Relaxed surfaces of Hf5Ge4 (Pnma)

Miller indices refer to the conventional cell with roughly a = 7.0 Å, b = 13.4 Å, c = 7.1 Å. A slab's termination, or an adsorbate's site, needn't be the most stable one. Unless it was free, the lattice is the bulk crystal's, which may come from another functional.

A (010) slab with H added as an adsorbate (16 Ge, 1 H and 20 Hf atoms), relaxed in r2SCAN with the first 24 atoms held:
37
Lattice="7.0262 0 0 0 7.1046 0 0 0 27.3174" pbc="T T F"
Ge 4.872 3.585 6.241
Ge 1.359 7.072 6.241
Hf 3.599 1.307 7.173
Hf 0.086 2.246 7.173
Hf 2.572 4.754 7.166
Hf 6.085 5.903 7.166
Ge 0.408 4.431 8.97
Ge 3.921 6.226 8.97
Hf 1.299 0.016 9.094
Ge 5.747 0.974 9.088
Ge 2.234 2.578 9.088
Hf 4.812 3.537 9.094
Hf 2.505 4.781 10.747
Hf 6.018 5.875 10.747
Hf 3.627 1.243 11.108
Hf 0.114 2.31 11.108
Ge 4.891 3.773 11.869
Ge 1.378 6.884 11.869
Ge 5.648 0.22 12.948
Ge 2.135 3.332 12.948
Hf 6.912 4.795 13.71
Hf 3.399 5.862 13.71
Hf 1.008 1.229 14.07
Hf 4.521 2.323 14.07
Hf 2.213 3.571 15.732
Ge 4.799 4.525 15.75
Ge 1.278 6.116 15.656
Hf 5.739 7.083 15.734
Ge 3.108 0.867 15.85
Ge 6.628 2.673 15.863
Hf 4.475 2.365 17.642
Hf 0.964 1.141 17.684
Hf 6.998 4.903 17.66
Hf 3.381 5.81 17.669
H 1.621 6.49 18.447
Ge 5.615 0.042 18.565
Ge 2.161 3.455 18.566

A (010) slab with N added as an adsorbate (16 Ge, 20 Hf and 1 N atoms), relaxed in r2SCAN with the first 24 atoms held:
37
Lattice="7.0262 0 0 0 7.1046 0 0 0 27.3174" pbc="T T F"
Ge 4.872 3.585 6.241
Ge 1.359 7.072 6.241
Hf 3.599 1.307 7.173
Hf 0.086 2.246 7.173
Hf 2.572 4.754 7.166
Hf 6.085 5.903 7.166
Ge 0.408 4.431 8.97
Ge 3.921 6.226 8.97
Hf 1.299 0.016 9.094
Ge 5.747 0.974 9.088
Ge 2.234 2.578 9.088
Hf 4.812 3.537 9.094
Hf 2.505 4.781 10.747
Hf 6.018 5.875 10.747
Hf 3.627 1.243 11.108
Hf 0.114 2.31 11.108
Ge 4.891 3.773 11.869
Ge 1.378 6.884 11.869
Ge 5.648 0.22 12.948
Ge 2.135 3.332 12.948
Hf 6.912 4.795 13.71
Hf 3.399 5.862 13.71
Hf 1.008 1.229 14.07
Hf 4.521 2.323 14.07
Ge 1.266 6.089 15.61
Ge 3.098 0.837 15.805
Hf 2.225 3.575 15.76
Ge 4.808 4.532 15.776
Hf 5.754 7.079 15.756
Ge 6.654 2.694 15.895
Hf 4.478 2.314 17.611
Hf 0.97 1.067 17.78
Hf 3.302 5.825 17.774
Hf 0.213 5.072 17.887
Ge 5.507 0.08 18.607
Ge 2.263 3.323 18.626
N 1.579 6.444 18.602

A (010) slab (16 Ge and 20 Hf atoms), relaxed in r2SCAN with the first 24 atoms held:
36
Lattice="7.0262 0 0 0 7.1046 0 0 0 27.3174" pbc="T T F"
Ge 4.872 3.585 6.241
Ge 1.359 7.072 6.241
Hf 3.599 1.307 7.173
Hf 0.086 2.246 7.173
Hf 2.572 4.754 7.166
Hf 6.085 5.903 7.166
Ge 0.408 4.431 8.97
Ge 3.921 6.226 8.97
Hf 1.299 0.016 9.094
Ge 5.747 0.974 9.088
Ge 2.234 2.578 9.088
Hf 4.812 3.537 9.094
Hf 2.505 4.781 10.747
Hf 6.018 5.875 10.747
Hf 3.627 1.243 11.108
Hf 0.114 2.31 11.108
Ge 4.891 3.773 11.869
Ge 1.378 6.884 11.869
Ge 5.648 0.22 12.948
Ge 2.135 3.332 12.948
Hf 6.912 4.795 13.71
Hf 3.399 5.862 13.71
Hf 1.008 1.229 14.07
Hf 4.521 2.323 14.07
Hf 2.215 3.568 15.724
Ge 4.793 4.527 15.728
Ge 1.28 6.131 15.73
Hf 5.728 7.089 15.724
Ge 3.106 0.878 15.847
Ge 6.619 2.675 15.847
Hf 6.943 4.86 17.646
Hf 3.43 5.797 17.646
Hf 0.943 1.199 17.653
Hf 4.457 2.353 17.651
Ge 5.667 0.034 18.576
Ge 2.155 3.517 18.576
